Relaxed structures: NiAl3 with Fe on 2 of 8 Ni sites and Ga on 10 of 24 Al sites

The cell and atoms relaxed within their starting symmetry. The learned potential PET-MAD chose the sites of any additives.

The crystal (Al14Fe2Ga10Ni6), relaxed in r2SCAN:
32
Lattice="8.0118 -0.0312 -0.0111 -2.4957 7.8238 0.0048 -2.7681 -3.895 7.4171" pbc="T T T"
Al 4.13 2.067 0.362
Al 0.924 3.126 0.434
Al -1.132 6.014 0.421
Al 3.659 7.035 0.408
Ga 3.8 -0.318 1.777
Ga 3.019 4.136 1.813
Ni 0.687 5.115 1.822
Ni 5.012 5.496 1.845
Ga 0.252 0.247 1.885
Ni 5.925 1.187 1.871
Ni 2.259 1.596 1.852
Ga -1.45 3.621 1.888
Al 6.171 -0.805 3.26
Ga 4.095 2.071 3.331
Al 0.884 3.141 3.291
Al -1.125 5.992 3.331
Ga 3.929 -2.087 3.988
Al -1.385 1.796 4.115
Al 1.835 0.785 4.157
Al -3.428 4.692 4.157
Fe -2.338 -1.592 5.562
Ni 2.161 -1.215 5.55
Al -0.218 -0.323 5.557
Ga 4.234 0.335 5.589
Fe 0.451 2.266 5.557
Ni -3.199 2.727 5.582
Ga 2.418 3.681 5.574
Ga -1.045 4.22 5.557
Al -0.931 -3.121 6.962
Al 1.832 0.777 6.963
Al -1.378 1.787 6.993
Ga 3.92 -2.089 7.12
